Relaxed structures from a DFT study of a vacancy of As next to a vacancy of Ga in InGaAs2 (P-4m2)

They can include metastable forms and reference structures, such as a clean host or a free molecule. Learned potentials proposed many of the starting structures, and made any amorphous part.

A periodic cell (As127Ga63In64, charge -2), relaxed in DD-r2SCAN (8% exact exchange):
254
Lattice="-16.578 0 11.8196 16.578 0 11.8196 0 16.578 -11.8196" pbc="T T T"
As 0 14.502 -10.219
Ga -2.076 14.502 -8.857
Ga 2.074 14.507 -8.853
In -4.147 12.411 -5.892
In 0.01 12.424 -5.914
In 4.14 12.439 -5.896
As -0.005 6.22 -4.313
As -4.189 10.338 -4.294
As -0.017 10.351 -4.312
As 4.139 10.353 -4.312
As -8.287 14.508 -4.321
As -4.145 14.502 -4.315
As 0.004 14.502 -4.32
As 4.144 14.513 -4.312
As 8.288 14.513 -4.312
Ga 2.067 6.218 -2.956
Ga -2.104 10.344 -2.952
Ga 2.061 10.354 -2.953
Ga -6.217 14.508 -2.95
Ga -2.069 14.504 -2.955
Ga -10.362 14.574 -2.966
Ga -6.266 10.333 -2.901
Ga 2.075 14.515 -2.948
Ga 6.216 14.501 -2.943
Ga 10.357 14.515 -2.948
As -2.18 8.284 -1.575
As 2.035 8.286 -1.583
As -6.225 12.438 -1.591
As -2.08 12.428 -1.598
As 2.069 12.431 -1.595
As 6.216 12.421 -1.593
As 6.216 16.562 -1.595
In -0.008 0.001 0.007
In -0.015 4.144 -0.002
In 4.138 4.144 0.009
In -4.344 8.282 -0.035
In -0.071 8.284 -0.008
In 4.126 8.277 0.003
In -12.459 12.404 0.04
In -8.265 12.404 0.04
In -4.15 12.428 0.004
In -0.006 12.43 -0.002
In 4.142 12.426 0.001
In 8.29 12.426 0.001
As -8.336 6.215 1.517
As -4.149 2.082 1.59
As 0.001 2.075 1.601
As 4.148 2.075 1.609
As -4.177 6.22 1.574
As -0.016 6.216 1.592
As 4.14 6.212 1.604
As 8.292 6.212 1.604
As -12.396 10.287 1.552
As -8.328 10.287 1.552
As -4.172 10.346 1.581
As -0.015 10.357 1.59
As 4.142 10.353 1.595
As 8.29 10.353 1.595
As 12.447 10.357 1.59
As -12.429 14.502 1.603
As -8.294 14.502 1.603
As -4.145 14.502 1.6
As -0.003 14.506 1.592
As 4.141 14.502 1.592
As 8.292 14.502 1.592
As 12.435 14.506 1.592
Ga -6.273 6.231 2.895
Ga -2.099 6.222 2.939
Ga -6.256 10.341 2.924
Ga -2.093 10.35 2.945
Ga 6.216 14.5 2.948
Ga -2.08 2.08 2.953
Ga 2.074 2.087 2.974
Ga 6.216 2.102 2.993
Ga 2.06 6.211 2.966
Ga 6.216 6.201 2.981
Ga 10.372 6.211 2.966
Ga 2.066 10.341 2.951
Ga 6.216 10.325 2.965
Ga 10.366 10.341 2.951
Ga -10.362 10.391 2.952
Ga -10.362 14.516 2.979
Ga -6.22 14.507 2.967
Ga -2.07 14.502 2.962
Ga 2.072 14.505 2.953
Ga 10.36 14.505 2.953
As -2.071 0.002 4.316
As 2.078 0.002 4.322
As -6.232 4.162 4.293
As -2.074 4.154 4.314
As 2.1 4.15 4.34
As -10.362 8.281 4.29
As -6.233 8.281 4.301
As -2.077 8.288 4.315
As 2.082 8.289 4.321
As 6.216 8.274 4.334
As 10.351 8.289 4.321
As -14.493 12.416 4.304
As -10.362 12.443 4.336
As -6.231 12.416 4.304
As -2.074 12.421 4.32
As 2.058 12.425 4.309
As 6.216 12.423 4.301
As 10.375 12.425 4.309
As 14.506 12.421 4.32
As 6.216 16.569 4.315
As 6.216 4.153 4.364
In -4.143 -0.001 5.91
In 0.004 0.009 5.914
In 4.146 0.034 5.934
In 8.286 0.034 5.934
In -8.289 4.147 5.904
In -4.157 4.156 5.894
In 0.012 4.164 5.911
In 12.421 4.164 5.911
In 4.144 8.115 5.949
In 8.288 8.115 5.949
In -12.418 8.288 5.896
In -8.306 8.288 5.896
In -4.159 8.284 5.898
In 0.006 8.272 5.909
In 12.427 8.272 5.909
In -8.286 12.439 5.923
In -4.155 12.424 5.906
In 0.001 12.411 5.928
In 4.139 12.44 5.887
In 8.293 12.44 5.887
In 4.149 4.261 6.01
In 8.283 4.261 6.01
As -12.437 2.074 7.505
As -8.287 2.074 7.505
As -4.147 2.079 7.497
As 0.007 2.081 7.504
As 4.165 2.095 7.515
As 8.268 2.095 7.515
As 12.426 2.081 7.504
As -12.435 6.22 7.505
As -8.288 6.22 7.505
As -4.14 6.22 7.507
As 0.018 6.224 7.524
As 12.415 6.224 7.524
As 0.043 10.338 7.525
As 4.134 10.323 7.457
As 8.298 10.323 7.458
As -8.285 10.353 7.507
As -4.129 10.351 7.507
As -4.149 14.502 7.5
As -0.001 14.502 7.504
As 4.142 14.508 7.499
As 4.354 6.226 7.686
As 8.079 6.226 7.686
Ga 6.216 10.795 8.582
Ga 2.187 6.225 8.772
Ga 10.246 6.225 8.772
Ga -14.51 2.075 8.866
Ga -10.362 2.093 8.863
Ga -6.214 2.075 8.866
Ga -2.066 2.082 8.856
Ga 2.097 2.103 8.864
Ga 10.336 2.103 8.864
Ga 14.498 2.082 8.856
Ga -10.362 6.218 8.865
Ga -6.212 6.218 8.864
Ga -2.053 6.221 8.86
Ga 14.485 6.221 8.86
Ga -2.042 10.344 8.868
Ga 2.12 10.333 8.918
Ga -10.362 10.351 8.869
Ga -6.207 10.354 8.867
Ga -2.076 14.504 8.865
Ga 2.071 14.508 8.869
Ga 6.216 2.135 8.964
As 6.216 4.297 10.059
As -10.362 0.034 10.24
As -6.215 0.002 10.231
As -2.071 0.003 10.223
As 2.076 0.011 10.223
As 10.357 0.011 10.223
As -14.511 4.145 10.229
As -6.213 4.145 10.229
As -2.06 4.147 10.226
As 14.492 4.147 10.226
As -10.362 4.152 10.234
As 2.11 4.168 10.216
As 10.322 4.168 10.216
As -10.362 8.283 10.236
As -6.181 8.286 10.236
As -1.966 8.284 10.244
As -6.214 12.432 10.224
As -2.066 12.428 10.222
As 2.079 12.438 10.229
As 2.357 8.265 10.256
As 10.076 8.265 10.256
As 6.216 12.525 10.267
In 4.269 4.11 11.739
In 8.164 4.11 11.739
In 4.705 8.255 11.682
In 7.727 8.255 11.682
In -12.44 0.003 11.835
In -8.284 0.003 11.835
In -4.138 0.001 11.827
In 0.008 0.008 11.817
In 4.152 0.007 11.822
In 8.28 0.007 11.822
In 12.424 0.008 11.817
In -8.283 4.144 11.829
In -4.13 4.144 11.818
In 0.046 4.147 11.792
In 12.386 4.147 11.792
In -8.271 8.277 11.823
In -4.075 8.284 11.812
In 0.198 8.282 11.785
In -4.14 12.43 11.817
In 0.004 12.428 11.823
As 4.19 6.215 13.337
As -8.293 2.075 13.429
As -4.147 2.075 13.421
As 0.003 2.082 13.41
As 4.143 2.081 13.411
As 8.289 2.081 13.411
As -4.13 6.216 13.412
As 0.031 6.22 13.394
As 0.027 10.346 13.4
Ga 2.128 6.231 14.715
Ga 6.216 6.182 14.741
Ga 2.11 10.341 14.743
Ga -6.22 2.087 14.794
Ga -2.066 2.08 14.772
Ga 2.083 2.077 14.766
Ga 6.216 2.063 14.764
Ga 10.35 2.077 14.766
Ga -2.047 6.222 14.758
Ga -2.053 10.35 14.765
As -10.362 0.01 16.149
As -6.224 0.002 16.142
As -2.075 0.002 16.136
As 2.067 0.001 16.133
As 10.365 0.001 16.133
As 6.216 4.131 16.14
As -2.072 4.154 16.134
As 2.086 4.162 16.113
As -2.068 8.288 16.134
As 2.087 8.281 16.121
As -6.246 4.15 16.16
In -4.149 0.01 17.734
In -0.002 -0.001 17.73
In 4.142 0.005 17.722
In 8.291 0.005 17.722
In 4.144 4.147 17.724
In 0.012 4.156 17.714
In 0.014 8.284 17.717
As 0.001 2.079 19.316
As -2.075 0.003 22.042
As 2.069 0.002 22.051

A periodic cell (As127Ga63In64), relaxed in r2SCAN:
254
Lattice="-16.6121 0 11.8449 16.6121 0 11.8449 0 16.6121 -11.8449" pbc="T T T"
As 0.025 14.55 -10.159
Ga 2.151 14.598 -8.737
As -2.038 16.59 -7.472
In 0.182 16.604 -5.959
In 0.004 8.31 -5.918
In 0.018 12.47 -5.913
In 4.154 12.467 -5.908
In -8.319 16.61 -5.906
In -4.168 16.603 -5.893
As 4.149 14.57 -4.353
As 0.01 6.227 -4.313
As -4.15 10.382 -4.322
As 0.001 10.383 -4.32
As 4.154 10.381 -4.315
As -8.305 14.531 -4.317
As -4.147 14.521 -4.314
As 0.002 14.547 -4.326
As 8.303 14.542 -4.328
Ga -6.232 10.39 -2.964
Ga -2.072 10.388 -2.961
Ga 2.078 10.38 -2.953
Ga 6.229 10.38 -2.953
Ga -6.229 14.537 -2.955
Ga -2.06 14.54 -2.96
Ga 2.088 14.533 -2.975
Ga 6.213 14.542 -2.981
Ga 10.371 14.529 -2.965
Ga -10.375 14.538 -2.943
As -2.071 8.308 -1.589
As 2.084 8.302 -1.583
As -6.228 12.46 -1.595
As -2.075 12.46 -1.597
As 2.081 12.459 -1.599
As 6.225 12.466 -1.607
As -10.38 16.608 -1.587
In 0.053 4.543 -0.265
In -4.188 4.194 0.017
In -4.162 8.33 -0.009
In 0.006 8.296 0.02
In 4.164 8.285 0.024
In 8.307 8.295 0.008
In -12.448 12.48 0.024
In -8.305 12.47 0.008
In -4.15 12.465 0.002
In 0.005 12.452 -0.005
In 4.156 12.455 0
In 8.295 12.453 -0.003
In 0.013 16.609 -0.012
In 8.285 16.607 -0.012
In 12.424 16.571 0.017
As -4.256 2.077 1.58
As -8.322 6.23 1.594
As 4.155 6.222 1.614
As 8.308 6.224 1.605
As -4.19 6.256 1.601
As -12.454 10.382 1.6
As -8.308 10.385 1.599
As -4.152 10.389 1.605
As 0.006 10.378 1.608
As 4.158 10.383 1.6
As 8.304 10.38 1.599
As 12.46 10.376 1.605
As -12.457 14.543 1.614
As -8.304 14.541 1.605
As -4.149 14.54 1.599
As 0.003 14.532 1.594
As 4.15 14.538 1.594
As 8.29 14.535 1.594
As 12.422 14.509 1.601
As 0.025 6.215 1.686
As 3.993 2.077 1.799
Ga -2.127 6.222 2.947
Ga 14.485 14.544 2.947
Ga -6.265 6.235 2.973
Ga 6.227 6.211 2.975
Ga -14.522 10.376 2.971
Ga -10.383 10.39 2.969
Ga -6.235 10.386 2.962
Ga -2.074 10.372 2.965
Ga 2.09 10.389 2.971
Ga 6.229 10.375 2.969
Ga 10.377 10.379 2.962
Ga 14.538 10.393 2.965
Ga -6.23 14.542 2.959
Ga -2.072 14.531 2.955
Ga 2.078 14.539 2.958
Ga 6.217 14.535 2.963
Ga 10.347 14.53 2.973
Ga -10.386 14.554 2.975
Ga 2.151 6.167 3.108
Ga -2.571 2.077 3.31
As 2.061 0.184 4.122
As 2.061 3.969 4.122
As 6.212 4.134 4.317
As -6.24 4.157 4.336
As -10.38 8.306 4.323
As -6.234 8.311 4.329
As -2.065 8.291 4.326
As 2.084 8.329 4.33
As 6.228 8.303 4.329
As 10.38 8.303 4.324
As -14.528 12.436 4.33
As -10.384 12.462 4.329
As -6.232 12.462 4.324
As -2.071 12.455 4.325
As 2.078 12.47 4.325
As 6.232 12.459 4.323
As 10.379 12.455 4.329
As 14.547 12.474 4.326
As -2.075 16.61 4.319
As 10.372 16.608 4.336
As -2.038 4.175 4.373
In 4.036 0.006 5.814
In 4.036 4.147 5.814
In 8.276 0.002 5.905
In -12.461 4.15 5.927
In -8.319 4.155 5.939
In 0.182 4.161 5.886
In 8.276 4.151 5.905
In -12.456 8.316 5.921
In -8.31 8.309 5.93
In -4.148 8.309 5.918
In 0.018 8.296 5.932
In 4.154 8.298 5.937
In 8.301 8.303 5.924
In 12.458 8.313 5.915
In 4.156 12.449 5.921
In -8.311 12.462 5.924
In -4.154 12.452 5.915
In 0.004 12.456 5.927
In 8.302 12.456 5.93
In 12.464 12.456 5.918
In 0.001 16.599 5.911
In -4.168 4.163 5.952
As -12.449 2.077 7.53
As -8.305 2.077 7.529
As -4.146 2.077 7.531
As 0.016 2.077 7.49
As 4.144 2.077 7.46
As 8.302 2.077 7.512
As 12.457 2.077 7.518
As -12.441 6.234 7.516
As -8.305 6.234 7.528
As -4.147 6.245 7.531
As 0.002 6.218 7.519
As 4.149 6.195 7.492
As 8.303 6.223 7.517
As 12.451 6.229 7.514
As -8.308 10.385 7.524
As -4.15 10.383 7.523
As 0.001 10.382 7.525
As 4.154 10.384 7.529
As 8.304 10.38 7.524
As -4.161 14.536 7.514
As 0.01 14.538 7.532
As 4.171 14.531 7.516
Ga 2.094 2.077 8.849
Ga 6.199 2.077 8.842
Ga -10.37 2.077 8.911
Ga -6.226 2.077 8.892
Ga -2.041 2.077 8.865
Ga 10.37 2.077 8.874
Ga -14.506 6.243 8.879
Ga -10.375 6.227 8.902
Ga -6.229 6.228 8.89
Ga -2.06 6.225 8.885
Ga 2.088 6.233 8.87
Ga 6.213 6.223 8.864
Ga 10.371 6.236 8.88
Ga 14.525 6.258 8.862
Ga -6.232 10.375 8.881
Ga -2.072 10.378 8.884
Ga 2.078 10.385 8.891
Ga 6.229 10.385 8.892
Ga -2.087 14.507 8.862
Ga 2.107 14.522 8.879
As -6.22 -0.001 10.248
As -2.067 0.005 10.24
As 2.081 0.002 10.231
As 6.22 0.007 10.227
As 10.374 0.001 10.241
As -2.067 4.148 10.24
As 6.22 4.146 10.227
As 14.494 4.14 10.236
As -6.22 4.154 10.248
As 2.081 4.151 10.231
As 10.374 4.152 10.241
As -2.075 8.306 10.248
As 2.081 8.307 10.246
As 6.225 8.299 10.238
As 10.375 8.311 10.243
As -6.237 12.454 10.243
As -14.4 4.139 10.251
As -10.38 4.158 10.258
As -10.382 8.307 10.255
As -6.228 8.305 10.25
As -2.071 12.457 10.256
As 2.084 12.463 10.262
As 6.23 12.458 10.255
In 0.053 16.223 11.58
In -8.296 0.009 11.849
In -4.14 0.004 11.842
In 4.149 -0.001 11.833
In -8.296 4.144 11.849
In -4.14 4.149 11.842
In 0.013 4.156 11.833
In 4.149 4.154 11.833
In 8.285 4.158 11.833
In -4.15 8.3 11.847
In 0.005 8.313 11.84
In 4.156 8.31 11.845
In 8.295 8.312 11.842
In -4.162 12.435 11.835
In 0.006 12.47 11.865
In -12.358 0.116 11.989
In -12.358 4.037 11.989
As -8.288 2.077 13.45
As -4.14 2.077 13.444
As 0.005 2.077 13.435
As 4.142 2.077 13.435
As 8.26 2.077 13.43
As -4.149 6.225 13.444
As 0.003 6.233 13.439
As 4.15 6.227 13.439
As 0.006 10.387 13.453
Ga -10.432 2.077 14.723
Ga -6.221 2.077 14.799
Ga -2.066 2.077 14.798
Ga 2.072 2.077 14.801
Ga 6.199 2.077 14.812
Ga 10.285 2.077 14.833
Ga -6.23 6.223 14.804
Ga -2.072 6.234 14.8
Ga 2.078 6.226 14.803
Ga 6.217 6.23 14.808
As -10.4 0.019 16.162
As -6.236 0.003 16.171
As 2.08 0.002 16.167
As 6.226 0 16.172
As -6.236 4.15 16.171
As -2.075 4.155 16.164
As 2.08 4.151 16.167
As 6.226 4.153 16.172
As -2.071 8.31 16.17
As 2.078 8.295 16.17
In -4.157 -0.001 17.755
In 4.152 0.003 17.772
In -4.157 4.154 17.755
In 0.001 4.166 17.756
As 0.008 2.077 19.347
Ga -2.062 2.077 20.684
Ga 2.071 2.077 20.711
As -2.118 0.013 22.081
As 2.213 0.014 22.096

A periodic cell (As127Ga63In64, charge -2), relaxed in r2SCAN:
254
Lattice="-16.6121 0 11.8449 16.6121 0 11.8449 0 16.6121 -11.8449" pbc="T T T"
As -0.001 14.532 -10.24
Ga -2.08 14.532 -8.876
Ga 2.078 14.537 -8.872
In -4.155 12.437 -5.904
In 0.01 12.449 -5.927
In 4.149 12.464 -5.909
As -0.005 6.233 -4.321
As -4.198 10.359 -4.302
As -0.017 10.373 -4.32
As 4.148 10.374 -4.321
As -8.304 14.538 -4.329
As -4.153 14.532 -4.323
As 0.004 14.532 -4.328
As 4.153 14.543 -4.32
As 8.305 14.543 -4.32
Ga 2.071 6.231 -2.962
Ga -2.108 10.365 -2.958
Ga 2.065 10.375 -2.959
Ga -6.23 14.538 -2.956
Ga -2.074 14.534 -2.961
Ga 2.08 14.545 -2.954
Ga 10.378 14.545 -2.954
Ga -10.383 14.604 -2.972
Ga -6.279 10.354 -2.908
Ga 6.229 14.531 -2.949
As -2.184 8.301 -1.58
As 2.04 8.303 -1.588
As 6.229 12.446 -1.597
As -6.238 12.463 -1.595
As -2.084 12.454 -1.602
As 2.073 12.457 -1.6
As 6.229 16.597 -1.6
In -0.008 0.001 0.007
In -0.016 4.152 -0.002
In 4.146 4.152 0.009
In -4.351 8.299 -0.034
In -0.071 8.301 -0.007
In 4.134 8.294 0.004
In -12.485 12.43 0.04
In -8.282 12.43 0.04
In -4.159 12.454 0.003
In -0.006 12.455 -0.002
In 4.151 12.451 0.002
In 8.307 12.451 0.002
As -8.353 6.23 1.519
As -4.158 2.087 1.595
As 0.001 2.08 1.606
As 4.156 2.079 1.614
As -4.185 6.232 1.578
As -0.015 6.229 1.597
As 4.148 6.225 1.608
As 8.309 6.225 1.608
As -12.421 10.306 1.556
As -8.345 10.306 1.556
As -4.18 10.367 1.585
As -0.014 10.378 1.595
As 4.151 10.374 1.6
As 8.307 10.374 1.6
As 12.472 10.378 1.595
As -12.455 14.532 1.608
As -8.311 14.532 1.608
As -4.154 14.532 1.605
As -0.002 14.535 1.596
As 4.149 14.532 1.596
As 8.309 14.532 1.596
As 12.46 14.535 1.596
Ga -6.286 6.244 2.9
Ga -2.103 6.235 2.945
Ga -6.268 10.363 2.93
Ga -2.084 2.084 2.959
Ga 2.079 2.092 2.98
Ga 6.229 2.106 2.999
Ga 2.064 6.224 2.972
Ga 6.229 6.214 2.988
Ga 10.393 6.224 2.972
Ga 6.229 10.346 2.972
Ga -10.383 10.412 2.957
Ga -2.097 10.372 2.952
Ga 2.071 10.362 2.959
Ga 10.387 10.362 2.959
Ga -10.383 14.546 2.986
Ga -6.233 14.537 2.973
Ga -2.074 14.532 2.969
Ga 2.076 14.534 2.96
Ga 6.229 14.531 2.955
Ga 10.381 14.534 2.96
As -2.075 0.002 4.324
As 2.082 0.002 4.331
As -6.245 4.171 4.301
As -2.078 4.162 4.323
As 2.105 4.159 4.349
As -10.383 8.299 4.297
As -6.246 8.298 4.309
As -2.082 8.305 4.323
As 2.087 8.305 4.33
As 6.229 8.291 4.343
As 10.371 8.305 4.33
As -14.523 12.442 4.312
As -6.244 12.442 4.312
As -2.078 12.447 4.328
As 2.063 12.45 4.318
As 6.229 12.449 4.31
As 10.395 12.45 4.318
As 14.535 12.447 4.328
As -10.383 12.468 4.344
As 6.229 16.604 4.322
As 6.229 4.161 4.374
In -4.152 -0.001 5.923
In 0.003 0.01 5.927
In 4.155 0.034 5.946
In 8.303 0.034 5.946
In -8.307 4.156 5.917
In -4.166 4.165 5.907
In 0.012 4.172 5.924
In 12.446 4.172 5.924
In -12.443 8.305 5.908
In -8.324 8.305 5.908
In -4.168 8.302 5.91
In 0.006 8.289 5.921
In 12.452 8.289 5.921
In -4.164 12.449 5.918
In 0.001 12.437 5.94
In -8.303 12.464 5.936
In 4.149 12.464 5.901
In 8.309 12.464 5.901
In 4.157 4.271 6.023
In 8.3 4.271 6.023
In 4.153 8.13 5.964
In 8.305 8.13 5.964
As -12.462 2.079 7.521
As -8.304 2.079 7.521
As -4.156 2.084 7.513
As 0.007 2.086 7.521
As 4.174 2.099 7.532
As 8.284 2.099 7.532
As 12.451 2.086 7.521
As -12.461 6.233 7.522
As -8.306 6.233 7.522
As -4.149 6.233 7.524
As 0.018 6.236 7.542
As 12.44 6.236 7.542
As 4.144 10.343 7.475
As 8.314 10.343 7.475
As -8.302 10.374 7.524
As -4.138 10.373 7.524
As 0.043 10.359 7.543
As -4.158 14.532 7.517
As -0.001 14.532 7.522
As 4.15 14.538 7.516
As 4.366 6.237 7.707
As 8.092 6.237 7.707
Ga 6.229 10.812 8.607
Ga 2.191 6.237 8.79
Ga 10.266 6.237 8.79
Ga -14.54 2.079 8.884
Ga -10.383 2.098 8.882
Ga -6.227 2.079 8.884
Ga -2.07 2.086 8.875
Ga 2.101 2.107 8.883
Ga 10.357 2.107 8.883
Ga 14.528 2.086 8.875
Ga -10.383 6.231 8.884
Ga -6.225 6.231 8.883
Ga -2.057 6.234 8.879
Ga 14.515 6.234 8.879
Ga -10.383 10.372 8.888
Ga -6.22 10.375 8.886
Ga -2.047 10.365 8.887
Ga 2.124 10.354 8.937
Ga -2.081 14.534 8.884
Ga 2.076 14.538 8.889
Ga 6.229 2.14 8.983
As 6.229 4.309 10.075
As -2.075 0.003 10.244
As 2.08 0.011 10.244
As 10.378 0.011 10.244
As -14.541 4.154 10.249
As -6.225 4.154 10.249
As -2.064 4.155 10.247
As 2.115 4.177 10.237
As 10.343 4.177 10.237
As 14.521 4.155 10.247
As -6.227 12.457 10.245
As -2.07 12.454 10.243
As 2.084 12.463 10.25
As -10.383 0.034 10.26
As -6.228 0.002 10.252
As -10.383 4.16 10.255
As -10.383 8.3 10.257
As -6.194 8.303 10.257
As -1.971 8.301 10.265
As 2.359 8.281 10.276
As 10.099 8.281 10.276
As 6.229 12.552 10.289
In 4.714 8.273 11.702
In 7.744 8.273 11.702
In 0.008 0.008 11.843
In 4.16 0.008 11.847
In 8.298 0.008 11.847
In 12.449 0.008 11.843
In 4.279 4.12 11.763
In 8.179 4.119 11.763
In -4.139 4.152 11.843
In 0.046 4.156 11.817
In 12.411 4.156 11.817
In -8.288 8.294 11.848
In -4.084 8.301 11.837
In 0.197 8.299 11.81
In -4.149 12.455 11.843
In 0.004 12.454 11.848
In -12.466 0.003 11.861
In -8.301 0.003 11.861
In -4.146 0.001 11.852
In -8.3 4.152 11.854
As 0.003 2.087 13.439
As 4.152 2.086 13.439
As 8.306 2.086 13.439
As -4.139 6.229 13.442
As 0.03 6.232 13.423
As 4.199 6.23 13.364
As 0.026 10.367 13.43
As -8.311 2.079 13.459
As -4.156 2.08 13.451
Ga 2.132 6.244 14.745
Ga -6.233 2.092 14.825
Ga -2.07 2.084 14.804
Ga 2.087 2.082 14.797
Ga 6.229 2.068 14.795
Ga 10.371 2.082 14.797
Ga -2.052 6.235 14.79
Ga 6.229 6.196 14.771
Ga -2.058 10.372 14.797
Ga 2.114 10.363 14.774
As 2.09 4.171 16.146
As -10.383 0.01 16.182
As -6.237 0.002 16.176
As -2.079 0.002 16.169
As 2.071 0.001 16.166
As 10.387 0.001 16.166
As 6.229 4.14 16.172
As -6.259 4.159 16.194
As -2.076 4.162 16.168
As -2.073 8.305 16.168
As 2.092 8.298 16.154
In -4.158 0.01 17.772
In -0.002 -0.001 17.767
In 4.15 0.005 17.76
In 8.308 0.005 17.76
In 0.012 4.165 17.751
In 4.152 4.156 17.761
In 0.014 8.302 17.755
As 0.001 2.084 19.358
As -2.079 0.003 22.088
As 2.074 0.002 22.097
